Relaxed crystal structures

Ga2Te3 (P61), relaxed in r2SCAN+rVV10:
{"group": "P6_1", "cell": {"a": 7.257, "c": 20.606}, "sites": [["Ga", "6a", -0.0061, 0.3292, 0.125], ["Ga", "6a", 0.6294, 0.6555, 0.1237], ["Te", "6a", 0.3281, 1.0124, 0.008], ["Te", "6a", 0.0021, 0.3761, 0.9964], ["Te", "6a", 0.6834, 0.6889, 0.9957]]}

Ga2Te3 (Fd-3), relaxed in r2SCAN+rVV10:
{"group": "Fd-3", "origin": 1, "cell": {"a": 20.267}, "sites": [["Ga", "96g", 0.9659, 0.8013, 0.9038], ["Te", "96g", 0.7778, 0.9358, 0.8388], ["Te", "48f", 0.1214, 0, 0]]}

Ga2Te3 (P42/mnm), relaxed in r2SCAN+rVV10:
{"group": "P4_2/mnm", "cell": {"a": 7.228, "c": 12.551}, "sites": [["Ga", "8j", 0.1716, 0.1716, 0.3369], ["Te", "8j", 0.3009, 0.3009, 0.1552], ["Te", "4g", 0.1785, 0.8215, 0]]}

Ga2Te3 (P42/n), relaxed in r2SCAN+rVV10:
{"group": "P4_2/n", "origin": 2, "cell": {"a": 10.157, "c": 12.65}, "sites": [["Ga", "8g", 0.1685, -0.0096, 1.0026], ["Ga", "8g", 0.1632, 0.9989, 0.3443], ["Te", "8g", 0.0131, 0.2011, 0.978], ["Te", "8g", 0.9789, 0.187, 0.3263], ["Te", "8g", -0.002, 0.1981, 0.6682]]}

Ga2Te3 (Pnnm), relaxed in r2SCAN+rVV10:
{"group": "Pnnm", "cell": {"a": 6.969, "b": 7.287, "c": 12.519}, "sites": [["Ga", "8h", 0.141, 0.2006, 0.3378], ["Te", "8h", 0.2581, 0.3439, 0.1553], ["Te", "4g", 0.2247, 0.8708, 0]]}

Ga2Te3 (P42/mnm), relaxed in r2SCAN+rVV10:
{"group": "P4_2/mnm", "cell": {"a": 5.916, "c": 18.211}, "sites": [["Ga", "4d", 0, 0.5, 0.25], ["Ga", "4e", 0, 0, 0.0836], ["Te", "8j", 0.2718, 0.2718, 0.1614], ["Te", "4g", 0.2484, 0.7516, 0]]}
